Relaxed structures from a DFT study of SiH4 adsorbed on Ru(0001) precovered with 1.9 acac per nm²

They can include metastable forms and reference structures, such as a clean host or a free molecule. Learned potentials proposed many of the starting structures, and made any amorphous part.

A slab (C15H25O6Ru100Si), relaxed in rev-vdW-DF2 with the first 50 atoms held:
147
Lattice="13.5531 0 0 -6.7765 11.7373 0 0 0 25" pbc="T T F"
Ru 0 1.565 6
Ru 2.711 1.565 6
Ru 5.421 1.565 6
Ru 8.132 1.565 6
Ru 10.842 1.565 6
Ru -1.355 3.912 6
Ru 1.355 3.912 6
Ru 4.066 3.912 6
Ru 6.777 3.912 6
Ru 9.487 3.912 6
Ru -2.711 6.26 6
Ru 0 6.26 6
Ru 2.711 6.26 6
Ru 5.421 6.26 6
Ru 8.132 6.26 6
Ru -4.066 8.607 6
Ru -1.355 8.607 6
Ru 1.355 8.607 6
Ru 4.066 8.607 6
Ru 6.776 8.607 6
Ru -5.421 10.955 6
Ru -2.711 10.955 6
Ru 0 10.955 6
Ru 2.711 10.955 6
Ru 5.421 10.955 6
Ru 1.355 0.782 8.138
Ru 4.066 0.782 8.138
Ru 6.777 0.782 8.138
Ru 9.487 0.782 8.138
Ru 12.198 0.782 8.138
Ru 0 3.13 8.138
Ru 2.711 3.13 8.138
Ru 5.421 3.13 8.138
Ru 8.132 3.13 8.138
Ru 10.843 3.13 8.138
Ru -1.355 5.477 8.138
Ru 1.355 5.477 8.138
Ru 4.066 5.477 8.138
Ru 6.777 5.477 8.138
Ru 9.487 5.477 8.138
Ru -2.711 7.825 8.138
Ru 0 7.825 8.138
Ru 2.711 7.825 8.138
Ru 5.421 7.825 8.138
Ru 8.132 7.825 8.138
Ru -4.066 10.172 8.138
Ru -1.355 10.172 8.138
Ru 1.355 10.172 8.138
Ru 4.066 10.172 8.138
Ru 6.777 10.172 8.138
Ru 8.137 6.25 10.241
Ru -4.056 8.614 10.241
Ru -0.005 1.561 10.28
Ru 2.711 1.571 10.276
Ru 5.413 1.563 10.271
Ru 8.138 1.557 10.286
Ru 10.854 1.565 10.281
Ru -1.361 3.918 10.281
Ru 1.366 3.919 10.283
Ru 4.066 3.919 10.285
Ru 6.782 3.911 10.273
Ru 9.491 3.904 10.288
Ru 2.718 6.241 10.275
Ru -2.722 6.265 10.276
Ru -0.008 6.263 10.277
Ru 5.421 6.254 10.27
Ru -1.358 8.602 10.298
Ru 1.354 8.598 10.256
Ru 4.062 8.606 10.269
Ru 6.763 8.614 10.257
Ru 0.007 10.948 10.251
Ru -5.427 10.957 10.267
Ru -2.696 10.97 10.276
Ru 2.714 10.965 10.271
Ru 5.428 10.961 10.289
Ru 1.386 0.79 12.307
Ru 4.024 0.788 12.317
Ru 5.453 3.137 12.338
Ru 10.847 3.142 12.349
Ru 8.112 3.154 12.315
Ru -1.349 5.515 12.311
Ru 1.331 5.517 12.344
Ru 6.794 5.485 12.308
Ru -0.005 7.822 12.321
Ru 2.736 7.839 12.322
Ru 5.423 7.832 12.314
Ru 8.107 7.824 12.286
Ru 4.108 10.121 12.33
Ru -4.116 10.224 12.336
Ru 6.769 0.85 12.4
Ru 9.499 0.801 12.367
Ru 12.207 0.758 12.392
Ru 0.027 3.14 12.354
Ru 2.723 3.132 12.362
Ru 9.46 5.486 12.371
Ru -2.733 7.822 12.43
Ru 1.403 10.128 12.383
Ru -1.407 10.161 12.405
Ru 6.836 10.15 12.389
Ru 4.111 5.508 12.453
H 2.703 9.396 13.451
H 6.776 0.987 14.096
H 0.399 3.695 14.142
O -5.304 9.816 14.087
H -1.609 10.319 14.093
Si 0.077 10.924 14.121
C 8.427 8.423 14.303
C 12.149 2.314 14.439
H 5.6 2.793 14.426
O 11.102 3.106 14.386
O 2.93 3.419 14.386
O 9.598 5.721 14.383
O 1.386 5.849 14.448
O 9.631 0.702 14.487
C 3.951 4.266 14.465
C -3.678 8.108 14.485
C 12.025 0.87 14.594
C -3.176 6.781 14.588
C 3.768 5.699 14.656
H -1.306 5.7 14.805
C 10.753 0.257 14.896
C -0.1 2.937 14.857
H 12.89 0.375 15.044
C 5.216 3.661 15.03
C 2.48 6.271 14.95
H -3.077 8.892 14.96
H 0.67 2.214 15.144
H 4.612 6.207 15.13
H 6.433 8.14 15.08
H 6.03 4.384 15.163
C -1.885 6.494 15.315
H 7.571 6.795 15.428
H -1.251 7.385 15.407
C 7.473 7.888 15.35
H 0.136 10.887 15.62
H -0.307 3.636 15.687
H 1.623 8.088 15.706
H 3.067 10.234 15.724
H 4.87 10.241 15.798
C 3.959 10.852 15.877
H 4.961 3.189 15.998
C 2.37 7.338 16.005
H 3.334 7.822 16.202
H -2.131 6.101 16.319
H 7.7 8.338 16.336
H 2.019 6.866 16.939
H 3.923 11.277 16.897

A slab (C15H25O6Ru100Si), relaxed in rev-vdW-DF2 with the first 50 atoms held:
147
Lattice="13.5531 0 0 -6.7765 11.7373 0 0 0 25" pbc="T T F"
Ru 0 1.565 6
Ru 2.711 1.565 6
Ru 5.421 1.565 6
Ru 8.132 1.565 6
Ru 10.842 1.565 6
Ru -1.355 3.912 6
Ru 1.355 3.912 6
Ru 4.066 3.912 6
Ru 6.777 3.912 6
Ru 9.487 3.912 6
Ru -2.711 6.26 6
Ru 0 6.26 6
Ru 2.711 6.26 6
Ru 5.421 6.26 6
Ru 8.132 6.26 6
Ru -4.066 8.607 6
Ru -1.355 8.607 6
Ru 1.355 8.607 6
Ru 4.066 8.607 6
Ru 6.776 8.607 6
Ru -5.421 10.955 6
Ru -2.711 10.955 6
Ru 0 10.955 6
Ru 2.711 10.955 6
Ru 5.421 10.955 6
Ru 1.355 0.782 8.138
Ru 4.066 0.782 8.138
Ru 6.777 0.782 8.138
Ru 9.487 0.782 8.138
Ru 12.198 0.782 8.138
Ru 0 3.13 8.138
Ru 2.711 3.13 8.138
Ru 5.421 3.13 8.138
Ru 8.132 3.13 8.138
Ru 10.843 3.13 8.138
Ru -1.355 5.477 8.138
Ru 1.355 5.477 8.138
Ru 4.066 5.477 8.138
Ru 6.777 5.477 8.138
Ru 9.487 5.477 8.138
Ru -2.711 7.825 8.138
Ru 0 7.825 8.138
Ru 2.711 7.825 8.138
Ru 5.421 7.825 8.138
Ru 8.132 7.825 8.138
Ru -4.066 10.172 8.138
Ru -1.355 10.172 8.138
Ru 1.355 10.172 8.138
Ru 4.066 10.172 8.138
Ru 6.777 10.172 8.138
Ru -0.007 1.566 10.249
Ru 4.057 8.605 10.23
Ru 2.708 1.555 10.27
Ru 5.416 1.554 10.273
Ru 8.136 1.552 10.285
Ru 10.842 1.57 10.282
Ru -1.359 3.916 10.277
Ru 1.356 3.916 10.265
Ru 4.069 3.912 10.284
Ru 6.779 3.916 10.271
Ru 9.488 3.911 10.289
Ru -2.715 6.241 10.283
Ru 8.136 6.244 10.286
Ru 0.007 6.251 10.274
Ru 2.725 6.259 10.275
Ru 5.417 6.252 10.262
Ru -4.055 8.608 10.28
Ru -1.356 8.591 10.263
Ru 1.341 8.6 10.273
Ru 6.769 8.599 10.269
Ru 0.002 10.937 10.261
Ru 5.433 10.948 10.278
Ru -5.421 10.963 10.258
Ru -2.717 10.951 10.274
Ru 2.711 10.963 10.266
Ru 4.057 0.804 12.323
Ru 9.529 0.774 12.34
Ru 12.205 0.76 12.346
Ru 0.037 3.142 12.341
Ru 2.734 3.073 12.307
Ru 5.395 3.082 12.315
Ru 8.111 3.116 12.344
Ru -1.322 5.498 12.344
Ru 1.424 5.477 12.334
Ru 6.711 5.478 12.347
Ru -2.724 7.826 12.325
Ru 0.012 7.824 12.317
Ru 8.128 7.797 12.297
Ru 6.791 10.122 12.339
Ru 4.091 10.171 12.328
Ru 1.353 0.814 12.434
Ru 6.761 0.829 12.405
Ru 10.848 3.124 12.35
Ru 9.468 5.491 12.424
Ru 2.701 7.846 12.392
Ru 5.414 7.859 12.368
Ru -1.42 10.123 12.406
Ru 1.409 10.136 12.425
Ru -4.131 10.155 12.394
Ru 4.079 5.388 12.476
H -2.698 9.41 13.469
H 2.714 10.867 13.456
H 6.7 0.965 14.101
O 2.674 5.606 14.078
O 5.476 5.681 14.107
O -5.585 10.33 14.144
Si -0.052 10.893 14.12
C 0.068 0.746 14.243
H 8.003 2.637 14.295
H 12.728 0.064 14.356
O 10.694 3.316 14.404
O -1.404 5.844 14.434
C 2.722 6.965 14.385
C 5.357 7.055 14.352
C -5.468 11.681 14.388
O 0.09 3.119 14.469
C 9.656 4.124 14.484
C 4.014 7.62 14.463
C 9.774 5.559 14.645
C -2.528 6.233 14.894
H 7.412 7.389 14.926
C -0.106 2.004 15.003
C 8.367 3.492 14.95
H 0.669 7.023 15.048
H 3.984 8.592 14.964
H 7.55 4.204 15.111
H 8.909 6.028 15.118
H -3.473 11.569 15.181
C 6.398 7.579 15.316
C 2.337 0.293 15.435
C 1.659 7.37 15.38
H 2.479 1.381 15.508
H 1.637 8.461 15.507
H 6.302 8.664 15.451
H -0.03 10.885 15.627
H -1.692 8.067 15.652
H 8.582 2.938 15.883
C -2.52 7.381 15.871
H -3.471 7.931 15.858
H 6.296 7.075 16.295
H 11.864 1.788 16.37
C -0.598 1.957 16.414
H 1.875 6.896 16.356
H -4.759 11.64 16.42
H -0.421 2.918 16.912
H -2.376 6.972 16.887
H -0.148 1.127 16.977

A slab (C15H25O6Ru100Si), relaxed in rev-vdW-DF2 with the first 50 atoms held:
147
Lattice="13.5531 0 0 -6.7765 11.7373 0 0 0 25" pbc="T T F"
Ru 0 1.565 6
Ru 2.711 1.565 6
Ru 5.421 1.565 6
Ru 8.132 1.565 6
Ru 10.842 1.565 6
Ru -1.355 3.912 6
Ru 1.355 3.912 6
Ru 4.066 3.912 6
Ru 6.777 3.912 6
Ru 9.487 3.912 6
Ru -2.711 6.26 6
Ru 0 6.26 6
Ru 2.711 6.26 6
Ru 5.421 6.26 6
Ru 8.132 6.26 6
Ru -4.066 8.607 6
Ru -1.355 8.607 6
Ru 1.355 8.607 6
Ru 4.066 8.607 6
Ru 6.776 8.607 6
Ru -5.421 10.955 6
Ru -2.711 10.955 6
Ru 0 10.955 6
Ru 2.711 10.955 6
Ru 5.421 10.955 6
Ru 1.355 0.782 8.138
Ru 4.066 0.782 8.138
Ru 6.777 0.782 8.138
Ru 9.487 0.782 8.138
Ru 12.198 0.782 8.138
Ru 0 3.13 8.138
Ru 2.711 3.13 8.138
Ru 5.421 3.13 8.138
Ru 8.132 3.13 8.138
Ru 10.843 3.13 8.138
Ru -1.355 5.477 8.138
Ru 1.355 5.477 8.138
Ru 4.066 5.477 8.138
Ru 6.777 5.477 8.138
Ru 9.487 5.477 8.138
Ru -2.711 7.825 8.138
Ru 0 7.825 8.138
Ru 2.711 7.825 8.138
Ru 5.421 7.825 8.138
Ru 8.132 7.825 8.138
Ru -4.066 10.172 8.138
Ru -1.355 10.172 8.138
Ru 1.355 10.172 8.138
Ru 4.066 10.172 8.138
Ru 6.777 10.172 8.138
Ru 0.001 1.572 10.239
Ru -0.012 10.946 10.249
Ru 2.714 1.56 10.274
Ru 5.419 1.558 10.28
Ru 8.132 1.553 10.286
Ru 10.842 1.565 10.283
Ru -1.363 3.916 10.264
Ru 1.362 3.91 10.263
Ru 4.066 3.913 10.284
Ru 6.771 3.91 10.261
Ru 9.488 3.912 10.286
Ru -2.717 6.241 10.268
Ru 5.411 6.245 10.273
Ru 0.006 6.259 10.277
Ru 2.72 6.253 10.28
Ru 8.132 6.25 10.27
Ru -4.057 8.604 10.276
Ru -1.346 8.596 10.264
Ru 1.351 8.604 10.286
Ru 4.058 8.611 10.275
Ru 6.778 8.615 10.286
Ru -5.434 10.956 10.265
Ru -2.715 10.955 10.27
Ru 2.71 10.964 10.276
Ru 5.431 10.955 10.272
Ru 4.066 0.813 12.325
Ru 9.508 0.787 12.319
Ru 0.027 3.126 12.296
Ru 2.71 3.087 12.324
Ru 5.405 3.114 12.327
Ru 8.106 3.124 12.333
Ru 1.352 5.439 12.338
Ru 6.774 5.443 12.3
Ru -1.328 5.494 12.337
Ru -2.725 7.824 12.323
Ru 0.005 7.822 12.315
Ru 2.717 7.812 12.346
Ru 5.442 7.787 12.332
Ru 8.136 7.782 12.301
Ru 4.123 10.18 12.34
Ru 1.367 0.839 12.396
Ru 6.769 0.84 12.429
Ru 12.199 0.811 12.385
Ru 10.863 3.14 12.359
Ru 4.086 5.435 12.443
Ru 9.456 5.488 12.439
Ru -1.415 10.13 12.405
Ru -4.122 10.158 12.377
Ru 1.43 10.151 12.399
Ru 6.782 10.107 12.457
H -2.703 9.401 13.452
H 6.836 0.981 14.117
H 1.662 10.133 14.075
O 5.377 10.331 14.069
O -5.421 10.367 14.092
Si -0.028 10.887 14.119
H 0.864 5.516 14.306
O 10.752 3.466 14.399
O -1.383 5.986 14.41
C 2.98 6.231 14.433
O 2.784 7.538 14.379
O 5.705 7.59 14.428
C -5.5 11.732 14.372
C 5.423 11.687 14.369
C -0.054 0.6 14.452
H 8.142 2.709 14.459
C 9.7 4.266 14.492
C 4.312 5.66 14.641
C 9.802 5.705 14.64
C 1.799 5.435 14.939
C -2.503 6.39 14.876
H 10.146 0.016 15.015
H -0.076 1.564 14.969
H 3.312 0.126 15.079
C 8.462 3.604 15.055
H 2.025 4.377 15.112
H 8.932 6.184 15.096
C 5.358 6.57 15.076
H 7.613 4.287 15.159
H 4.305 4.696 15.159
C 2.303 0.435 15.393
C 11.133 0.374 15.352
H 11.1 1.467 15.449
H 2.295 1.528 15.509
H -0.05 10.859 15.619
H -1.625 8.189 15.661
H -3.412 8.106 15.832
H 1.449 5.915 15.872
C -2.478 7.528 15.862
H 8.726 3.173 16.04
H 4.563 11.654 16.337
C 5.998 6.353 16.42
H -4.696 11.704 16.37
H 6.958 6.882 16.481
H 6.127 5.284 16.638
H -2.367 7.108 16.878
H 5.327 6.764 17.194

A slab (C15H25O6Ru100Si), relaxed in rev-vdW-DF2 with the first 50 atoms held:
147
Lattice="13.5531 0 0 -6.7765 11.7373 0 0 0 25" pbc="T T F"
Ru 0 1.565 6
Ru 2.711 1.565 6
Ru 5.421 1.565 6
Ru 8.132 1.565 6
Ru 10.842 1.565 6
Ru -1.355 3.912 6
Ru 1.355 3.912 6
Ru 4.066 3.912 6
Ru 6.777 3.912 6
Ru 9.487 3.912 6
Ru -2.711 6.26 6
Ru 0 6.26 6
Ru 2.711 6.26 6
Ru 5.421 6.26 6
Ru 8.132 6.26 6
Ru -4.066 8.607 6
Ru -1.355 8.607 6
Ru 1.355 8.607 6
Ru 4.066 8.607 6
Ru 6.776 8.607 6
Ru -5.421 10.955 6
Ru -2.711 10.955 6
Ru 0 10.955 6
Ru 2.711 10.955 6
Ru 5.421 10.955 6
Ru 1.355 0.782 8.138
Ru 4.066 0.782 8.138
Ru 6.777 0.782 8.138
Ru 9.487 0.782 8.138
Ru 12.198 0.782 8.138
Ru 0 3.13 8.138
Ru 2.711 3.13 8.138
Ru 5.421 3.13 8.138
Ru 8.132 3.13 8.138
Ru 10.843 3.13 8.138
Ru -1.355 5.477 8.138
Ru 1.355 5.477 8.138
Ru 4.066 5.477 8.138
Ru 6.777 5.477 8.138
Ru 9.487 5.477 8.138
Ru -2.711 7.825 8.138
Ru 0 7.825 8.138
Ru 2.711 7.825 8.138
Ru 5.421 7.825 8.138
Ru 8.132 7.825 8.138
Ru -4.066 10.172 8.138
Ru -1.355 10.172 8.138
Ru 1.355 10.172 8.138
Ru 4.066 10.172 8.138
Ru 6.777 10.172 8.138
Ru 8.136 6.251 10.239
Ru -4.056 8.617 10.24
Ru -0.002 10.962 10.246
Ru -0.004 1.562 10.285
Ru 2.706 1.572 10.275
Ru 5.411 1.567 10.257
Ru 8.144 1.555 10.282
Ru 10.85 1.565 10.28
Ru -1.358 3.916 10.279
Ru 1.371 3.916 10.285
Ru 4.062 3.922 10.279
Ru 6.778 3.912 10.275
Ru 9.499 3.907 10.278
Ru 2.72 6.249 10.276
Ru -2.722 6.267 10.274
Ru -0.009 6.265 10.278
Ru 5.419 6.257 10.272
Ru -1.358 8.608 10.293
Ru 1.356 8.598 10.262
Ru 4.059 8.605 10.268
Ru 6.762 8.615 10.258
Ru -5.427 10.959 10.269
Ru -2.698 10.971 10.283
Ru 2.712 10.966 10.284
Ru 5.423 10.957 10.297
Ru 1.395 0.794 12.312
Ru 4.039 0.792 12.323
Ru 5.448 3.135 12.325
Ru 10.849 3.146 12.347
Ru 8.116 3.16 12.326
Ru -1.352 5.511 12.307
Ru 1.33 5.516 12.337
Ru 6.789 5.486 12.311
Ru -0.003 7.811 12.312
Ru 2.741 7.833 12.312
Ru 5.415 7.835 12.315
Ru 8.109 7.825 12.284
Ru 4.098 10.115 12.325
Ru -4.115 10.223 12.337
Ru 6.763 0.849 12.396
Ru 9.506 0.786 12.375
Ru 12.216 0.759 12.39
Ru 0.031 3.14 12.367
Ru 2.737 3.14 12.378
Ru 9.459 5.489 12.362
Ru -2.734 7.822 12.429
Ru 1.411 10.118 12.387
Ru -1.4 10.16 12.403
Ru 6.843 10.151 12.39
Ru 4.124 5.498 12.48
H 6.881 2.275 13.467
H 0.446 3.732 14.118
O -5.315 9.818 14.09
H 1.458 9.88 14.066
H -1.399 9.996 14.105
Si 0.042 11.03 14.121
C 8.415 8.424 14.302
O 11.113 3.139 14.383
O 2.953 3.51 14.388
O 9.586 5.723 14.375
O 1.332 5.911 14.432
O 9.697 0.705 14.468
C 12.178 2.374 14.453
C 3.948 4.389 14.507
C -3.691 8.109 14.484
C 12.094 0.931 14.591
C 3.71 5.836 14.637
C -3.189 6.783 14.586
C 10.858 0.218 14.748
H -1.317 5.71 14.808
C -0.084 3.021 14.865
H 3.568 9.862 14.896
H 12.975 0.443 15.016
H 5.428 2.864 14.968
C 2.406 6.343 14.965
H -3.093 8.895 14.961
H 4.531 6.366 15.127
H 6.42 8.125 15.071
H 0.681 2.313 15.204
C 5.131 3.869 15.306
H 6.001 4.538 15.27
C -1.904 6.496 15.32
C 7.461 7.884 15.346
H 7.568 6.792 15.426
H -1.275 7.39 15.422
C 4.113 10.632 15.472
H -0.302 3.768 15.647
H 0.084 11.077 15.619
H 5.135 10.286 15.672
H 1.502 8.097 15.816
C 2.25 7.336 16.084
H -2.154 6.096 16.32
H 3.201 7.817 16.345
H 7.68 8.338 16.332
H 4.795 3.768 16.356
H 3.567 10.762 16.423
H 1.877 6.8 16.975

A slab (C15H25O6Ru100Si), relaxed in rev-vdW-DF2 with the first 50 atoms held:
147
Lattice="13.5531 0 0 -6.7765 11.7373 0 0 0 25" pbc="T T F"
Ru 0 1.565 6
Ru 2.711 1.565 6
Ru 5.421 1.565 6
Ru 8.132 1.565 6
Ru 10.842 1.565 6
Ru -1.355 3.912 6
Ru 1.355 3.912 6
Ru 4.066 3.912 6
Ru 6.777 3.912 6
Ru 9.487 3.912 6
Ru -2.711 6.26 6
Ru 0 6.26 6
Ru 2.711 6.26 6
Ru 5.421 6.26 6
Ru 8.132 6.26 6
Ru -4.066 8.607 6
Ru -1.355 8.607 6
Ru 1.355 8.607 6
Ru 4.066 8.607 6
Ru 6.776 8.607 6
Ru -5.421 10.955 6
Ru -2.711 10.955 6
Ru 0 10.955 6
Ru 2.711 10.955 6
Ru 5.421 10.955 6
Ru 1.355 0.782 8.138
Ru 4.066 0.782 8.138
Ru 6.777 0.782 8.138
Ru 9.487 0.782 8.138
Ru 12.198 0.782 8.138
Ru 0 3.13 8.138
Ru 2.711 3.13 8.138
Ru 5.421 3.13 8.138
Ru 8.132 3.13 8.138
Ru 10.843 3.13 8.138
Ru -1.355 5.477 8.138
Ru 1.355 5.477 8.138
Ru 4.066 5.477 8.138
Ru 6.777 5.477 8.138
Ru 9.487 5.477 8.138
Ru -2.711 7.825 8.138
Ru 0 7.825 8.138
Ru 2.711 7.825 8.138
Ru 5.421 7.825 8.138
Ru 8.132 7.825 8.138
Ru -4.066 10.172 8.138
Ru -1.355 10.172 8.138
Ru 1.355 10.172 8.138
Ru 4.066 10.172 8.138
Ru 6.777 10.172 8.138
Ru 10.845 1.555 10.245
Ru 1.349 3.917 10.245
Ru -5.414 10.959 10.245
Ru 0 1.565 10.252
Ru 2.72 1.568 10.259
Ru 5.427 1.556 10.287
Ru 8.141 1.56 10.271
Ru -1.362 3.918 10.259
Ru 4.053 3.919 10.266
Ru 6.775 3.887 10.286
Ru 9.488 3.896 10.266
Ru -2.703 6.266 10.286
Ru 0.005 6.269 10.275
Ru 2.702 6.256 10.271
Ru 5.4 6.275 10.286
Ru 8.157 6.27 10.287
Ru -4.063 8.615 10.272
Ru -1.36 8.607 10.286
Ru 1.356 8.6 10.286
Ru 4.055 8.609 10.287
Ru 6.788 8.615 10.265
Ru -2.706 10.946 10.275
Ru 5.418 10.945 10.258
Ru 0.005 10.96 10.286
Ru 2.702 10.957 10.275
Ru 1.35 0.818 12.31
Ru 4.059 0.757 12.323
Ru 12.235 0.771 12.311
Ru -0.025 3.104 12.312
Ru 5.349 3.17 12.335
Ru 9.494 5.393 12.338
Ru -1.329 5.478 12.324
Ru 6.78 5.477 12.291
Ru -0.053 7.846 12.338
Ru 5.494 7.869 12.336
Ru 1.368 10.115 12.337
Ru -1.307 10.209 12.337
Ru 4.053 10.191 12.323
Ru 9.534 0.73 12.409
Ru 6.756 0.803 12.379
Ru 2.662 3.095 12.386
Ru 10.902 3.101 12.389
Ru 8.088 3.151 12.441
Ru 1.293 5.468 12.408
Ru 4.107 5.5 12.436
Ru -2.717 7.792 12.377
Ru 2.741 7.829 12.377
Ru 8.137 7.778 12.434
Ru -4.044 10.232 12.406
Ru 6.771 10.229 12.387
O 7.59 1.833 14.063
O 4.581 4.177 14.089
O 8.998 4.224 14.085
H 6.746 5.462 14.125
O 3.223 6.597 14.067
O -4.024 8 14.065
O 6.752 8.021 14.087
C 8.796 1.205 14.375
C 10.139 3.471 14.367
C 3.359 3.569 14.368
C 2.075 5.869 14.376
C -4.085 9.358 14.374
C 6.834 9.384 14.369
C 9.999 2.023 14.464
C 2.177 4.418 14.463
C -5.396 9.989 14.463
H 10.828 1.533 14.982
H 4.265 1.726 15.028
H 1.335 3.947 14.978
H -2.281 5.183 15.033
H 0.956 7.592 15.039
H -2.033 9.476 15.033
H 4.783 9.514 15.027
H -5.388 10.954 14.979
H 1.087 11.113 15.042
C 8.632 0.089 15.383
C 3.491 2.436 15.363
C 11.048 4.155 15.366
C 1.188 6.57 15.381
C -3.035 9.781 15.377
C 5.784 9.833 15.363
H 2.538 1.897 15.472
H -1.56 3.604 15.477
H 0.244 6.027 15.521
H -3.039 10.87 15.517
H 5.791 10.927 15.473
H 2.798 11.282 15.526
Si 6.818 5.493 15.643
H 8.049 6.226 16.039
H 6.849 4.08 16.108
H 5.591 6.188 16.12
H 3.794 2.837 16.348
H 10.546 4.214 16.35
H -3.233 9.292 16.348
H 5.981 9.37 16.348
H 8.309 0.51 16.353
H 1.712 6.639 16.352

A slab (C15H25O6Ru100Si), relaxed in rev-vdW-DF2 with the first 50 atoms held:
147
Lattice="13.5531 0 0 -6.7765 11.7373 0 0 0 27.5" pbc="T T F"
Ru 0 1.565 6
Ru 2.711 1.565 6
Ru 5.421 1.565 6
Ru 8.132 1.565 6
Ru 10.842 1.565 6
Ru -1.355 3.912 6
Ru 1.355 3.912 6
Ru 4.066 3.912 6
Ru 6.777 3.912 6
Ru 9.487 3.912 6
Ru -2.711 6.26 6
Ru 0 6.26 6
Ru 2.711 6.26 6
Ru 5.421 6.26 6
Ru 8.132 6.26 6
Ru -4.066 8.607 6
Ru -1.355 8.607 6
Ru 1.355 8.607 6
Ru 4.066 8.607 6
Ru 6.776 8.607 6
Ru -5.421 10.955 6
Ru -2.711 10.955 6
Ru 0 10.955 6
Ru 2.711 10.955 6
Ru 5.421 10.955 6
Ru 1.355 0.782 8.138
Ru 4.066 0.782 8.138
Ru 6.777 0.782 8.138
Ru 9.487 0.782 8.138
Ru 12.198 0.782 8.138
Ru 0 3.13 8.138
Ru 2.711 3.13 8.138
Ru 5.421 3.13 8.138
Ru 8.132 3.13 8.138
Ru 10.843 3.13 8.138
Ru -1.355 5.477 8.138
Ru 1.355 5.477 8.138
Ru 4.066 5.477 8.138
Ru 6.777 5.477 8.138
Ru 9.487 5.477 8.138
Ru -2.711 7.825 8.138
Ru 0 7.825 8.138
Ru 2.711 7.825 8.138
Ru 5.421 7.825 8.138
Ru 8.132 7.825 8.138
Ru -4.066 10.172 8.138
Ru -1.355 10.172 8.138
Ru 1.355 10.172 8.138
Ru 4.066 10.172 8.138
Ru 6.777 10.172 8.138
Ru 10.845 1.556 10.247
Ru 1.35 3.917 10.248
Ru -5.415 10.959 10.247
Ru 0 1.565 10.252
Ru 2.72 1.569 10.261
Ru 5.428 1.557 10.286
Ru 8.142 1.561 10.268
Ru -1.363 3.918 10.262
Ru 4.052 3.921 10.267
Ru 6.775 3.893 10.285
Ru 9.487 3.894 10.268
Ru -2.705 6.267 10.286
Ru 0.005 6.269 10.275
Ru 2.702 6.254 10.268
Ru 5.404 6.273 10.285
Ru 8.152 6.267 10.286
Ru -4.064 8.615 10.27
Ru -1.361 8.608 10.286
Ru 1.356 8.6 10.286
Ru 4.056 8.607 10.286
Ru 6.79 8.615 10.267
Ru -2.706 10.946 10.275
Ru 5.419 10.944 10.261
Ru 0.005 10.96 10.285
Ru 2.702 10.957 10.275
Ru 1.35 0.819 12.31
Ru 4.059 0.756 12.323
Ru 12.235 0.77 12.311
Ru -0.025 3.103 12.311
Ru 5.354 3.175 12.334
Ru 9.487 5.395 12.338
Ru -1.327 5.479 12.324
Ru 6.779 5.476 12.283
Ru -0.051 7.846 12.337
Ru 5.496 7.863 12.335
Ru 1.367 10.116 12.336
Ru -1.308 10.207 12.336
Ru 4.052 10.191 12.324
Ru 9.536 0.729 12.41
Ru 6.761 0.805 12.375
Ru 2.668 3.099 12.397
Ru 10.897 3.104 12.4
Ru 1.291 5.467 12.409
Ru 4.125 5.502 12.447
Ru -2.721 7.795 12.374
Ru 2.74 7.824 12.374
Ru 8.131 7.763 12.444
Ru -4.044 10.234 12.406
Ru 6.771 10.223 12.398
Ru 8.077 3.164 12.452
O 7.593 1.835 14.06
O 4.621 4.191 14.084
O 8.966 4.247 14.08
O 3.224 6.592 14.062
O -4.028 8.001 14.061
O 6.748 7.982 14.081
C 8.804 1.217 14.37
C 10.111 3.505 14.372
C 3.405 3.574 14.372
C 2.084 5.853 14.372
C 6.818 9.343 14.372
C -4.101 9.358 14.368
C 9.998 2.054 14.457
C 2.208 4.4 14.46
C -5.424 9.972 14.456
H 10.831 1.578 14.982
H 4.327 1.731 15.011
H 1.377 3.918 14.982
H -2.322 5.227 15.033
H -2.057 9.489 15.048
H 4.765 9.453 15.027
H -5.43 10.933 14.979
H 0.958 7.562 15.057
H 1.112 11.124 15.057
C 8.651 0.11 15.389
C 3.548 2.433 15.356
C 11.012 4.2 15.37
C 1.199 6.54 15.389
C -3.064 9.787 15.382
C 5.762 9.78 15.365
H 2.6 1.887 15.462
H -1.594 3.655 15.487
H 0.26 5.988 15.53
H -3.077 10.877 15.523
H 5.76 10.873 15.475
H 2.823 11.312 15.535
H 3.855 2.825 16.342
H 10.504 4.261 16.35
H 5.961 9.317 16.348
H 8.327 0.538 16.356
H 1.729 6.603 16.357
H -3.268 9.297 16.352
H 4.444 5.36 17.769
H 5.492 3.245 18.363
Si 5.039 4.566 18.882
H 6.199 5.299 19.46
H 4.013 4.351 19.941
